Relaxed structures from a DFT study of the reaction O-H* + O-Ti(NMe2)3* → (O)2Ti(NMe2)2* + HNMe2 (later ligand exchange; following O-H* + Ti(NMe2)4 → O-Ti(NMe2)3* + HNMe2; the grafted Ti is bonded to one O of the surface) on hydroxylated anatase TiO2(001), with 4.7 terminal OH per nm²

They can include metastable forms and reference structures, such as a clean host or a free molecule. Learned potentials proposed many of the starting structures, and made any amorphous part.

A slab (C6H29N3O78Ti37), relaxed in r2SCAN+rVV10 with the first 63 atoms held:
153
Lattice="11.3252 0 0 0 11.3252 0 0 0 27.5" pbc="T T F"
H 8.209 0.358 6
H 1.219 0.565 6.51
H 5.074 3.08 6.616
O 7.602 0.597 6.709
H 11.316 2.146 6.725
O 0.296 0.587 6.818
O 3.492 0.589 6.821
H 3.692 1.567 6.768
H 7.426 2.144 6.76
O 11.254 3.138 6.787
O 4.137 3.077 6.883
O 7.269 3.125 6.881
O 0.017 5.879 7.621
O 3.733 5.895 7.627
O 7.56 5.909 7.598
O 11.28 9.149 7.622
O 3.805 9.166 7.598
O 7.571 9.197 7.658
Ti 11.31 4.165 8.206
Ti 3.755 10.856 8.22
Ti 7.536 10.867 8.233
Ti 3.772 4.221 8.28
Ti 7.527 4.213 8.252
Ti 11.322 10.812 8.269
Ti -0.001 7.499 8.414
Ti 3.772 7.538 8.405
Ti 7.549 7.511 8.417
O 5.666 11.151 8.643
O 1.909 3.917 8.657
O 9.411 4.004 8.693
O 9.453 11.131 8.65
O 5.644 4.198 8.778
O 5.663 7.532 8.775
O 9.434 7.519 8.785
O 1.884 7.566 8.78
O 1.871 10.9 8.752
O 3.765 3.738 10.233
O 7.541 3.722 10.218
O 11.323 3.737 10.187
O 7.551 11.246 10.197
O 11.315 11.25 10.237
O 3.781 11.277 10.204
O 3.774 7.502 10.328
O 7.546 7.479 10.333
O 11.324 7.494 10.337
Ti 1.874 3.714 10.639
Ti 9.431 3.734 10.633
Ti 5.655 11.305 10.639
Ti 9.438 11.298 10.65
Ti 5.659 3.75 10.664
Ti 1.887 7.501 10.727
Ti 5.658 7.518 10.728
Ti 9.437 7.509 10.728
Ti 1.89 11.271 10.658
O 1.876 1.839 11.058
O 5.665 1.846 11.059
O 9.434 1.844 11.06
O 1.883 5.615 11.093
O 5.657 5.631 11.125
O 9.435 5.617 11.103
O 1.894 9.389 11.119
O 5.66 9.404 11.093
O 9.427 9.398 11.096
O 1.904 11.289 12.648
O 5.634 11.285 12.606
O 9.43 11.299 12.638
O 1.86 3.719 12.671
O 5.663 3.725 12.697
O 9.44 3.728 12.679
O 1.897 7.498 12.697
O 5.655 7.517 12.692
O 9.421 7.522 12.669
Ti 1.903 9.404 13.044
Ti 5.646 9.41 13.036
Ti 9.428 9.419 13.027
Ti 1.884 1.842 13.108
Ti 5.641 1.833 13.078
Ti 9.438 1.867 13.094
Ti 1.901 5.585 13.113
Ti 5.65 5.597 13.131
Ti 9.427 5.61 13.088
O 7.539 9.418 13.43
O 11.324 9.417 13.416
O 7.546 1.814 13.509
O 11.31 1.82 13.539
O 3.764 1.853 13.531
O 7.552 5.605 13.545
O 11.324 5.64 13.517
O 3.775 9.389 13.452
O 3.764 5.587 13.566
O 5.662 1.415 14.975
O 9.454 6.024 14.996
O 5.66 9.446 14.995
O 9.436 9.409 14.972
O 1.88 9.458 14.988
O 1.885 1.61 15.063
O 9.404 1.722 15.095
O 1.832 5.819 15.112
O 5.691 5.894 15.081
Ti 7.543 9.414 15.349
Ti 11.323 9.45 15.325
Ti 3.771 9.402 15.397
Ti 3.782 1.384 15.515
Ti 7.535 1.394 15.459
Ti 11.317 1.447 15.526
Ti 7.562 6.102 15.506
Ti 11.318 6.132 15.454
Ti 3.785 6.06 15.57
O 0.039 7.795 16.111
O 7.599 11.063 16.141
O 11.285 11.077 16.136
O 3.739 7.802 16.212
O 7.552 7.791 16.158
O 3.745 11.04 16.21
O 4.014 2.497 16.877
O 7.138 2.557 16.85
H 3.931 3.528 16.872
H 7.605 4.051 16.931
O 3.772 4.968 16.866
O 7.859 5.019 16.904
O 0.057 2.492 16.951
H 6.182 2.579 17.046
H 9.938 5.028 17.036
O 10.916 5.113 17.014
H 2.38 4.919 17.881
H 1.835 1.139 18.048
H 0.84 6.732 18.325
Ti 0.169 3.579 18.427
N 1.853 4.923 18.78
C 1.554 6.347 19.05
H 2.474 6.935 18.983
C 1.679 1.103 19.123
H 8.005 3.04 19.253
H 8.496 5.471 19.28
H 1.221 0.136 19.372
H 9.343 1.899 19.442
N 9.914 3.916 19.395
H 3.196 3.451 19.464
H 10.169 6.005 19.452
H 2.666 1.133 19.607
N 0.836 2.195 19.573
C 8.969 2.876 19.748
C 2.854 4.442 19.756
H 3.71 5.122 19.771
C 9.453 5.242 19.763
H 1.141 6.448 20.055
H 2.408 4.394 20.749
H 8.798 2.859 20.834
H 9.324 5.317 20.851
C 0.636 2.125 21.004
H 0.158 1.176 21.286
H 0.007 2.946 21.35
H 1.594 2.169 21.542

A slab (C6H29N3O78Ti37), relaxed in r2SCAN+rVV10 with the first 63 atoms held:
153
Lattice="11.3252 0 0 0 11.3252 0 0 0 27.5" pbc="T T F"
H 8.209 0.358 6
H 1.219 0.565 6.51
H 5.074 3.08 6.616
O 7.602 0.597 6.709
H 11.316 2.146 6.725
O 0.296 0.587 6.818
O 3.492 0.589 6.821
H 3.692 1.567 6.768
H 7.426 2.144 6.76
O 11.254 3.138 6.787
O 4.137 3.077 6.883
O 7.269 3.125 6.881
O 0.017 5.879 7.621
O 3.733 5.895 7.627
O 7.56 5.909 7.598
O 11.28 9.149 7.622
O 3.805 9.166 7.598
O 7.571 9.197 7.658
Ti 11.31 4.165 8.206
Ti 3.755 10.856 8.22
Ti 7.536 10.867 8.233
Ti 3.772 4.221 8.28
Ti 7.527 4.213 8.252
Ti 11.322 10.812 8.269
Ti -0.001 7.499 8.414
Ti 3.772 7.538 8.405
Ti 7.549 7.511 8.417
O 5.666 11.151 8.643
O 1.909 3.917 8.657
O 9.411 4.004 8.693
O 9.453 11.131 8.65
O 5.644 4.198 8.778
O 5.663 7.532 8.775
O 9.434 7.519 8.785
O 1.884 7.566 8.78
O 1.871 10.9 8.752
O 3.765 3.738 10.233
O 7.541 3.722 10.218
O 11.323 3.737 10.187
O 7.551 11.246 10.197
O 11.315 11.25 10.237
O 3.781 11.277 10.204
O 3.774 7.502 10.328
O 7.546 7.479 10.333
O 11.324 7.494 10.337
Ti 1.874 3.714 10.639
Ti 9.431 3.734 10.633
Ti 5.655 11.305 10.639
Ti 9.438 11.298 10.65
Ti 5.659 3.75 10.664
Ti 1.887 7.501 10.727
Ti 5.658 7.518 10.728
Ti 9.437 7.509 10.728
Ti 1.89 11.271 10.658
O 1.876 1.839 11.058
O 5.665 1.846 11.059
O 9.434 1.844 11.06
O 1.883 5.615 11.093
O 5.657 5.631 11.125
O 9.435 5.617 11.103
O 1.894 9.389 11.119
O 5.66 9.404 11.093
O 9.427 9.398 11.096
O 1.91 11.287 12.644
O 5.64 11.299 12.633
O 9.433 11.29 12.624
O 1.873 3.717 12.671
O 5.661 3.729 12.692
O 9.435 3.724 12.683
O 1.901 7.497 12.696
O 5.649 7.522 12.684
O 9.422 7.515 12.678
Ti 1.907 9.401 13.041
Ti 5.644 9.422 13.033
Ti 9.43 9.411 13.023
Ti 1.893 1.836 13.106
Ti 9.444 1.849 13.087
Ti 5.649 1.86 13.099
Ti 1.903 5.581 13.108
Ti 5.64 5.615 13.127
Ti 9.414 5.595 13.095
O 0.001 9.414 13.411
O 3.775 9.391 13.448
O 7.541 9.409 13.42
O 7.544 1.802 13.513
O 11.323 1.825 13.511
O 7.545 5.612 13.541
O 11.322 5.653 13.516
O 3.779 1.837 13.557
O 3.758 5.59 13.557
O 1.871 1.585 15.049
O 9.432 1.589 15.031
O 9.444 5.914 15.029
O 5.662 9.425 14.989
O 9.437 9.425 14.97
O 1.883 9.454 14.987
O 5.685 1.67 15.085
O 1.833 5.797 15.117
O 5.677 5.953 15.053
Ti 0 9.429 15.318
Ti 7.544 9.407 15.335
Ti 0.001 6.103 15.444
Ti 3.773 9.413 15.394
Ti 7.536 1.396 15.471
Ti 11.318 1.403 15.5
Ti 7.543 6.102 15.511
Ti 3.769 1.427 15.554
Ti 3.785 6.08 15.572
O 0.021 7.767 16.091
O 11.307 11.045 16.145
O 7.559 11.06 16.121
O 3.727 7.823 16.222
O 7.578 7.793 16.152
O 3.779 11.061 16.191
O 11.27 2.439 16.947
O 3.725 2.5 16.948
H 3.835 3.517 16.923
O 3.813 5 16.867
O 7.671 5.058 16.946
O 7.74 2.496 16.956
H 7.564 4.066 16.978
O 10.975 5.081 17.032
H 10.002 5.01 17.053
H 8.635 2.441 17.322
H 2.402 4.893 17.87
H 1.616 0.889 17.993
Ti 0.206 3.518 18.41
H 0.872 6.673 18.371
N 1.892 4.859 18.777
C 1.6 0.949 19.077
C 1.574 6.268 19.096
H 2.489 6.867 19.07
H 8.456 5.356 19.307
H 10.108 5.976 19.268
H 2.641 0.968 19.428
H 3.24 3.371 19.417
N 9.959 3.876 19.412
H 1.134 0.035 19.469
N 0.872 2.12 19.531
H 8.077 2.945 19.603
H 9.475 1.858 19.74
C 2.923 4.367 19.717
H 3.788 5.036 19.694
C 9.467 5.212 19.708
C 9.102 2.853 19.984
H 1.139 6.326 20.095
H 2.514 4.336 20.726
H 9.435 5.375 20.794
C 0.805 2.147 20.977
H 9.058 2.947 21.078
H 0.285 3.038 21.33
H 0.276 1.262 21.359
H 1.81 2.133 21.422

A slab (C6H29N3O78Ti37), relaxed in r2SCAN+rVV10 with the first 63 atoms held:
153
Lattice="11.3252 0 0 0 11.3252 0 0 0 27.5" pbc="T T F"
H 8.209 0.358 6
H 1.219 0.565 6.51
H 5.074 3.08 6.616
O 7.602 0.597 6.709
H 11.316 2.146 6.725
O 0.296 0.587 6.818
O 3.492 0.589 6.821
H 3.692 1.567 6.768
H 7.426 2.144 6.76
O 11.254 3.138 6.787
O 4.137 3.077 6.883
O 7.269 3.125 6.881
O 0.017 5.879 7.621
O 3.733 5.895 7.627
O 7.56 5.909 7.598
O 11.28 9.149 7.622
O 3.805 9.166 7.598
O 7.571 9.197 7.658
Ti 11.31 4.165 8.206
Ti 3.755 10.856 8.22
Ti 7.536 10.867 8.233
Ti 3.772 4.221 8.28
Ti 7.527 4.213 8.252
Ti 11.322 10.812 8.269
Ti -0.001 7.499 8.414
Ti 3.772 7.538 8.405
Ti 7.549 7.511 8.417
O 5.666 11.151 8.643
O 1.909 3.917 8.657
O 9.411 4.004 8.693
O 9.453 11.131 8.65
O 5.644 4.198 8.778
O 5.663 7.532 8.775
O 9.434 7.519 8.785
O 1.884 7.566 8.78
O 1.871 10.9 8.752
O 3.765 3.738 10.233
O 7.541 3.722 10.218
O 11.323 3.737 10.187
O 7.551 11.246 10.197
O 11.315 11.25 10.237
O 3.781 11.277 10.204
O 3.774 7.502 10.328
O 7.546 7.479 10.333
O 11.324 7.494 10.337
Ti 1.874 3.714 10.639
Ti 9.431 3.734 10.633
Ti 5.655 11.305 10.639
Ti 9.438 11.298 10.65
Ti 5.659 3.75 10.664
Ti 1.887 7.501 10.727
Ti 5.658 7.518 10.728
Ti 9.437 7.509 10.728
Ti 1.89 11.271 10.658
O 1.876 1.839 11.058
O 5.665 1.846 11.059
O 9.434 1.844 11.06
O 1.883 5.615 11.093
O 5.657 5.631 11.125
O 9.435 5.617 11.103
O 1.894 9.389 11.119
O 5.66 9.404 11.093
O 9.427 9.398 11.096
O 1.907 11.282 12.639
O 5.648 11.3 12.629
O 9.43 11.29 12.626
O 1.852 3.726 12.672
O 5.669 3.737 12.697
O 9.446 3.729 12.68
O 1.906 7.493 12.698
O 5.637 7.532 12.666
O 9.419 7.507 12.694
Ti 1.906 9.401 13.043
Ti 5.646 9.425 13.035
Ti 9.427 9.409 13.027
Ti 1.888 1.83 13.101
Ti 9.444 1.84 13.101
Ti 5.663 1.854 13.114
Ti 1.903 5.578 13.106
Ti 5.629 5.619 13.096
Ti 9.408 5.579 13.099
O 0.001 9.422 13.411
O 7.539 9.435 13.426
O 0.002 1.838 13.511
O 7.555 1.848 13.542
O 3.775 1.867 13.541
O 3.751 5.583 13.549
O 7.545 5.644 13.517
O 11.31 5.686 13.547
O 3.776 9.417 13.453
O 1.88 1.489 15.016
O 9.456 1.539 15.03
O 5.666 1.571 15.048
O 5.672 6.094 14.982
O 1.88 9.389 14.988
O 5.662 9.379 14.995
O 9.437 9.398 14.967
O 1.855 5.746 15.148
O 9.402 5.707 15.12
Ti 7.543 9.414 15.347
Ti 11.323 9.382 15.319
Ti 3.773 9.397 15.399
Ti 0.004 1.344 15.5
Ti 3.775 1.395 15.519
Ti 7.561 1.397 15.519
Ti 0.015 6.037 15.462
Ti 7.528 6.104 15.468
Ti 3.802 6.09 15.557
O 11.313 7.7 16.083
O 7.619 7.76 16.135
O 3.717 7.803 16.241
O 3.769 11.032 16.195
O 7.56 11.025 16.163
O 11.317 10.98 16.154
O 4.067 5.009 16.847
O 0.08 2.363 16.939
O 3.707 2.513 16.885
O 7.619 2.465 16.921
H 3.921 3.505 16.857
O 7.138 4.989 16.901
H 7.467 3.45 16.953
H 10.178 4.702 16.989
O 11.11 4.968 17.039
H 6.177 4.978 17.086
H 2.556 4.814 17.857
H 1.789 0.811 17.953
Ti 0.375 3.407 18.419
H 1.006 6.572 18.357
N 2.054 4.773 18.76
C 1.784 0.848 19.038
H 8.597 5.188 19.101
C 1.71 6.175 19.084
H 2.614 6.791 19.071
H 10.215 5.884 19.267
H 2.828 0.861 19.38
H 8.302 2.756 19.37
H 3.42 3.301 19.395
N 10.142 3.782 19.423
H 1.322 11.25 19.414
N 1.056 2.006 19.522
C 9.556 5.095 19.628
H 9.71 1.746 19.704
C 3.081 4.286 19.707
H 3.931 4.974 19.713
C 9.265 2.722 19.892
H 1.265 6.217 20.079
H 2.655 4.228 20.708
H 9.369 5.267 20.697
C 0.974 1.996 20.967
H 9.079 2.824 20.971
H 0.461 1.09 21.32
H 0.427 2.866 21.334
H 1.974 1.994 21.423

A slab (C6H29N3O78Ti37), relaxed in r2SCAN+rVV10 with the first 63 atoms held:
153
Lattice="11.3252 0 0 0 11.3252 0 0 0 27.5" pbc="T T F"
H 8.209 0.358 6
H 1.219 0.565 6.51
H 5.074 3.08 6.616
O 7.602 0.597 6.709
H 11.316 2.146 6.725
O 0.296 0.587 6.818
O 3.492 0.589 6.821
H 3.692 1.567 6.768
H 7.426 2.144 6.76
O 11.254 3.138 6.788
O 4.137 3.077 6.883
O 7.269 3.125 6.881
O 0.017 5.879 7.621
O 3.733 5.895 7.627
O 7.56 5.909 7.598
O 11.28 9.149 7.622
O 3.805 9.166 7.598
O 7.571 9.197 7.658
Ti 11.31 4.165 8.206
Ti 3.755 10.856 8.22
Ti 7.536 10.867 8.233
Ti 3.772 4.221 8.28
Ti 7.527 4.213 8.252
Ti 11.322 10.812 8.269
Ti -0.001 7.499 8.414
Ti 3.772 7.538 8.405
Ti 7.549 7.511 8.417
O 9.453 11.131 8.65
O 5.666 11.151 8.643
O 1.91 3.917 8.657
O 9.411 4.004 8.693
O 5.644 4.198 8.778
O 5.663 7.532 8.775
O 9.434 7.519 8.785
O 1.884 7.566 8.78
O 1.871 10.9 8.752
O 3.765 3.738 10.233
O 7.541 3.722 10.218
O 11.323 3.737 10.187
O 7.551 11.246 10.197
O 11.315 11.25 10.237
O 3.781 11.277 10.204
O 3.774 7.502 10.328
O 7.546 7.479 10.333
O 11.324 7.494 10.337
Ti 1.874 3.714 10.639
Ti 9.431 3.734 10.633
Ti 5.655 11.305 10.639
Ti 9.438 11.298 10.65
Ti 5.659 3.75 10.664
Ti 1.887 7.501 10.727
Ti 5.658 7.518 10.728
Ti 9.437 7.51 10.728
Ti 1.89 11.271 10.658
O 1.876 1.839 11.058
O 5.665 1.846 11.06
O 9.434 1.844 11.06
O 1.883 5.615 11.093
O 5.657 5.632 11.125
O 9.435 5.617 11.103
O 1.894 9.389 11.119
O 5.66 9.404 11.093
O 9.427 9.398 11.096
O 5.653 11.301 12.628
O 9.437 11.278 12.601
O 1.885 3.727 12.672
O 5.656 3.729 12.691
O 9.427 3.722 12.685
O 1.873 7.513 12.666
O 5.672 7.521 12.697
O 9.421 7.503 12.698
O 1.891 11.296 12.658
Ti 1.882 9.416 13.039
Ti 5.664 9.42 13.032
Ti 9.43 9.402 13.032
Ti 5.655 1.85 13.107
Ti 9.437 1.83 13.068
Ti 1.894 1.864 13.106
Ti 1.876 5.615 13.09
Ti 5.668 5.6 13.124
Ti 9.416 5.58 13.133
O 3.772 9.419 13.423
O 7.548 9.441 13.435
O 11.318 9.408 13.433
O 0.007 1.833 13.508
O 7.552 1.842 13.512
O 3.772 5.623 13.525
O 3.769 1.839 13.562
O 7.538 5.613 13.588
O 11.306 5.6 13.552
O 9.451 1.351 14.942
O 1.887 6.07 14.973
O 1.884 9.387 14.987
O 5.661 9.442 14.978
O 9.432 9.429 14.988
O 5.686 1.607 15.053
O 1.858 1.705 15.097
O 5.624 5.824 15.113
O 9.435 5.792 15.127
Ti 3.772 9.439 15.34
Ti 7.547 9.424 15.363
Ti 11.321 9.397 15.355
Ti 7.572 1.387 15.466
Ti 11.316 1.377 15.462
Ti 0.008 6.073 15.507
Ti 3.756 6.116 15.471
Ti 3.784 1.447 15.55
Ti 7.536 6.057 15.593
O 3.802 7.791 16.119
O 0.047 11.04 16.145
O 3.752 11.069 16.143
O 7.534 7.77 16.15
O 11.287 7.765 16.155
O 7.53 11.04 16.184
O 7.9 2.566 16.759
O 10.884 2.551 16.821
H 7.674 3.534 16.881
H 0.086 4.019 16.927
O 0.354 4.985 16.887
O 3.367 5.012 16.899
O 3.861 2.48 16.975
H 9.92 2.596 16.985
H 3.757 3.471 17.019
H 2.405 4.973 17.076
O 7.433 5.077 17.069
H 10.124 7.109 18.328
H 5.809 7.539 18.287
H 4.127 7.027 18.46
H 9.834 5.394 18.62
H 5.929 2.95 18.907
Ti 7.235 5.339 18.998
C 5.074 7.138 18.996
H 7.23 1.781 19.116
C 9.781 6.387 19.08
H 8.551 8.776 19.357
N 5.514 5.867 19.54
N 8.434 6.681 19.529
C 6.727 2.633 19.589
H 3.605 5.023 19.793
H 4.934 7.885 19.79
N 7.659 3.716 19.852
H 10.496 6.395 19.914
C 8.293 8 20.092
H 9.35 2.51 20.203
C 4.514 5.242 20.37
H 7.269 8.165 20.425
H 6.252 2.287 20.517
C 8.772 3.315 20.678
H 4.891 4.312 20.791
H 9.438 4.159 20.857
H 8.96 8.133 20.955
H 4.228 5.902 21.201
H 8.426 2.941 21.651

A slab (C6H29N3O78Ti37), relaxed in r2SCAN+rVV10 with the first 63 atoms held:
153
Lattice="11.3252 0 0 0 11.3252 0 0 0 30" pbc="T T F"
H 8.209 0.358 6
H 1.219 0.565 6.51
H 5.074 3.08 6.616
O 7.602 0.597 6.709
H 11.316 2.146 6.725
O 0.296 0.587 6.818
O 3.492 0.589 6.821
H 3.692 1.567 6.768
H 7.426 2.144 6.76
O 11.254 3.138 6.788
O 4.137 3.077 6.883
O 7.269 3.125 6.881
O 0.017 5.879 7.621
O 3.733 5.895 7.627
O 7.56 5.909 7.598
O 11.28 9.149 7.622
O 3.805 9.166 7.598
O 7.571 9.197 7.658
Ti 11.31 4.165 8.206
Ti 3.755 10.856 8.22
Ti 7.536 10.867 8.233
Ti 3.772 4.221 8.28
Ti 7.527 4.213 8.252
Ti 11.322 10.812 8.269
Ti -0.001 7.499 8.414
Ti 3.772 7.538 8.405
Ti 7.549 7.511 8.417
O 9.453 11.131 8.65
O 5.666 11.151 8.643
O 1.91 3.917 8.657
O 9.411 4.004 8.693
O 5.644 4.198 8.778
O 5.663 7.532 8.775
O 9.434 7.519 8.785
O 1.884 7.566 8.78
O 1.871 10.9 8.752
O 3.765 3.738 10.233
O 7.541 3.722 10.218
O 11.323 3.737 10.187
O 7.551 11.246 10.197
O 11.315 11.25 10.237
O 3.781 11.277 10.204
O 3.774 7.502 10.328
O 7.546 7.479 10.333
O 11.324 7.494 10.337
Ti 1.874 3.714 10.639
Ti 9.431 3.734 10.633
Ti 5.655 11.305 10.639
Ti 9.438 11.298 10.65
Ti 5.659 3.75 10.664
Ti 1.887 7.501 10.727
Ti 5.658 7.518 10.728
Ti 9.437 7.51 10.728
Ti 1.89 11.271 10.658
O 1.876 1.839 11.058
O 5.665 1.846 11.06
O 9.434 1.844 11.06
O 1.883 5.615 11.093
O 5.657 5.632 11.125
O 9.435 5.617 11.103
O 1.894 9.389 11.119
O 5.66 9.404 11.093
O 9.427 9.398 11.096
O 5.654 11.301 12.628
O 9.437 11.279 12.601
O 1.884 3.727 12.672
O 5.657 3.729 12.691
O 9.428 3.722 12.685
O 1.875 7.513 12.666
O 5.671 7.521 12.697
O 9.421 7.503 12.698
O 1.889 11.295 12.658
Ti 1.88 9.416 13.039
Ti 5.663 9.421 13.032
Ti 9.43 9.401 13.032
Ti 9.441 1.829 13.068
Ti 1.896 1.863 13.105
Ti 5.66 1.851 13.108
Ti 1.876 5.615 13.091
Ti 5.667 5.602 13.124
Ti 9.415 5.578 13.133
O 3.772 9.421 13.423
O 7.549 9.44 13.434
O 11.318 9.406 13.434
O 0.006 1.832 13.508
O 7.552 1.842 13.513
O 3.773 5.62 13.526
O 3.769 1.836 13.561
O 7.538 5.613 13.587
O 11.308 5.599 13.552
O 9.45 1.354 14.943
O 1.888 6.072 14.973
O 1.883 9.387 14.987
O 5.661 9.442 14.978
O 9.432 9.432 14.988
O 5.686 1.611 15.054
O 1.857 1.703 15.095
O 5.625 5.826 15.113
O 9.435 5.789 15.127
Ti 3.772 9.44 15.339
Ti 7.547 9.426 15.361
Ti 11.32 9.394 15.357
Ti 3.782 1.447 15.548
Ti 7.571 1.391 15.469
Ti 11.315 1.376 15.462
Ti 0.01 6.072 15.507
Ti 3.757 6.117 15.473
Ti 7.537 6.06 15.591
O 3.803 7.792 16.117
O 7.536 7.773 16.148
O 0.046 11.039 16.144
O 3.753 11.07 16.143
O 11.284 7.763 16.159
O 7.529 11.044 16.181
O 10.886 2.548 16.823
O 7.901 2.564 16.769
H 7.674 3.53 16.892
H 0.091 4.015 16.922
O 0.362 4.98 16.881
O 3.367 5.018 16.905
O 3.851 2.485 16.969
H 9.922 2.591 16.989
H 3.744 3.476 17.013
H 2.405 4.982 17.082
O 7.432 5.087 17.072
H 5.971 7.698 18.319
H 10.226 6.954 18.412
H 4.249 7.317 18.429
H 9.819 5.254 18.651
H 5.756 3.077 18.815
H 6.967 1.82 19.049
Ti 7.205 5.364 18.994
C 5.187 7.331 18.993
C 9.823 6.236 19.137
C 6.504 2.695 19.52
N 5.512 6.011 19.5
H 8.735 8.694 19.453
N 8.49 6.605 19.572
H 3.533 5.33 19.685
N 7.495 3.708 19.837
H 5.083 8.057 19.812
H 10.521 6.175 19.984
H 9.099 2.393 20.204
C 8.426 7.916 20.167
C 4.445 5.442 20.287
H 5.971 2.367 20.423
H 7.413 8.136 20.501
C 8.556 3.22 20.684
H 4.729 4.464 20.672
H 9.264 4.018 20.905
H 9.096 7.985 21.035
H 4.203 6.089 21.142
H 8.158 2.843 21.636

A slab (C6H29N3O78Ti37), relaxed in r2SCAN+rVV10 with the first 63 atoms held:
153
Lattice="11.3252 0 0 0 11.3252 0 0 0 30" pbc="T T F"
H 8.209 0.358 6
H 1.219 0.565 6.51
H 5.074 3.08 6.616
O 7.602 0.597 6.709
H 11.316 2.146 6.725
O 0.296 0.587 6.818
O 3.492 0.589 6.821
H 3.692 1.567 6.768
H 7.426 2.144 6.76
O 11.254 3.138 6.788
O 4.137 3.077 6.883
O 7.269 3.125 6.881
O 0.017 5.879 7.621
O 3.733 5.895 7.627
O 7.56 5.909 7.598
O 11.28 9.149 7.622
O 3.805 9.166 7.598
O 7.571 9.197 7.658
Ti 11.31 4.165 8.206
Ti 3.755 10.856 8.22
Ti 7.536 10.867 8.233
Ti 3.772 4.221 8.28
Ti 7.527 4.213 8.252
Ti 11.322 10.812 8.269
Ti -0.001 7.499 8.414
Ti 3.772 7.538 8.405
Ti 7.549 7.511 8.417
O 9.453 11.131 8.65
O 5.666 11.151 8.643
O 1.91 3.917 8.657
O 9.411 4.004 8.693
O 5.644 4.198 8.778
O 5.663 7.532 8.775
O 9.434 7.519 8.785
O 1.884 7.566 8.78
O 1.871 10.9 8.752
O 3.765 3.738 10.233
O 7.541 3.722 10.218
O 11.323 3.737 10.187
O 7.551 11.246 10.197
O 11.315 11.25 10.237
O 3.781 11.277 10.204
O 3.774 7.502 10.328
O 7.546 7.479 10.333
O 11.324 7.494 10.337
Ti 1.874 3.714 10.639
Ti 9.431 3.734 10.633
Ti 5.655 11.305 10.639
Ti 9.438 11.298 10.65
Ti 5.659 3.75 10.664
Ti 1.887 7.501 10.727
Ti 5.658 7.518 10.728
Ti 9.437 7.51 10.728
Ti 1.89 11.271 10.658
O 1.876 1.839 11.058
O 5.665 1.846 11.06
O 9.434 1.844 11.06
O 1.883 5.615 11.093
O 5.657 5.632 11.125
O 9.435 5.617 11.103
O 1.894 9.389 11.119
O 5.66 9.404 11.093
O 9.427 9.398 11.096
O 5.654 11.301 12.628
O 9.438 11.278 12.6
O 1.885 3.727 12.671
O 5.657 3.729 12.691
O 9.428 3.722 12.685
O 1.876 7.513 12.665
O 5.671 7.521 12.697
O 9.421 7.503 12.698
O 1.888 11.295 12.657
Ti 1.881 9.416 13.039
Ti 5.663 9.42 13.032
Ti 9.43 9.401 13.032
Ti 9.439 1.83 13.067
Ti 1.894 1.864 13.104
Ti 5.658 1.851 13.107
Ti 1.879 5.616 13.091
Ti 5.668 5.6 13.125
Ti 9.417 5.579 13.134
O 3.772 9.421 13.423
O 7.549 9.441 13.433
O 11.318 9.405 13.435
O 0.006 1.833 13.507
O 7.553 1.842 13.512
O 3.773 5.621 13.526
O 3.769 1.836 13.559
O 7.538 5.614 13.588
O 11.308 5.6 13.552
O 9.451 1.347 14.941
O 1.889 6.077 14.973
O 1.884 9.384 14.988
O 5.661 9.441 14.978
O 9.432 9.432 14.987
O 5.686 1.615 15.054
O 1.857 1.699 15.093
O 5.624 5.825 15.114
O 9.436 5.789 15.127
Ti 3.771 9.44 15.341
Ti 7.547 9.426 15.36
Ti 11.32 9.392 15.358
Ti 3.782 1.447 15.546
Ti 7.573 1.392 15.466
Ti 11.315 1.373 15.461
Ti 0.01 6.072 15.507
Ti 3.757 6.118 15.475
Ti 7.537 6.059 15.593
O 3.804 7.792 16.121
O 7.537 7.773 16.146
O 0.047 11.037 16.146
O 3.754 11.069 16.143
O 11.282 7.762 16.161
O 7.528 11.044 16.18
O 10.884 2.546 16.82
O 7.911 2.568 16.763
H 7.68 3.531 16.89
H 0.095 4.013 16.92
O 0.368 4.977 16.878
O 3.365 5.018 16.905
O 3.844 2.486 16.967
H 9.919 2.591 16.981
H 3.735 3.477 17.009
H 2.402 4.984 17.082
O 7.434 5.088 17.075
H 4.312 7.366 18.43
H 6.045 7.701 18.35
H 10.27 6.873 18.5
H 9.823 5.175 18.657
H 5.676 3.103 18.769
H 6.844 1.8 18.962
Ti 7.197 5.329 19
C 5.241 7.351 19.009
C 9.844 6.132 19.188
C 6.413 2.677 19.459
N 5.523 6.019 19.511
N 8.515 6.511 19.627
H 8.828 8.595 19.636
H 3.526 5.384 19.673
N 7.44 3.645 19.802
H 5.144 8.074 19.831
H 10.533 6.018 20.037
H 8.996 2.265 20.117
C 4.434 5.474 20.285
C 8.477 7.788 20.295
H 5.872 2.34 20.354
C 8.486 3.095 20.627
H 7.463 8.019 20.618
H 4.693 4.488 20.67
H 9.223 3.86 20.869
H 4.198 6.124 21.139
H 9.125 7.785 21.182
H 8.081 2.701 21.569
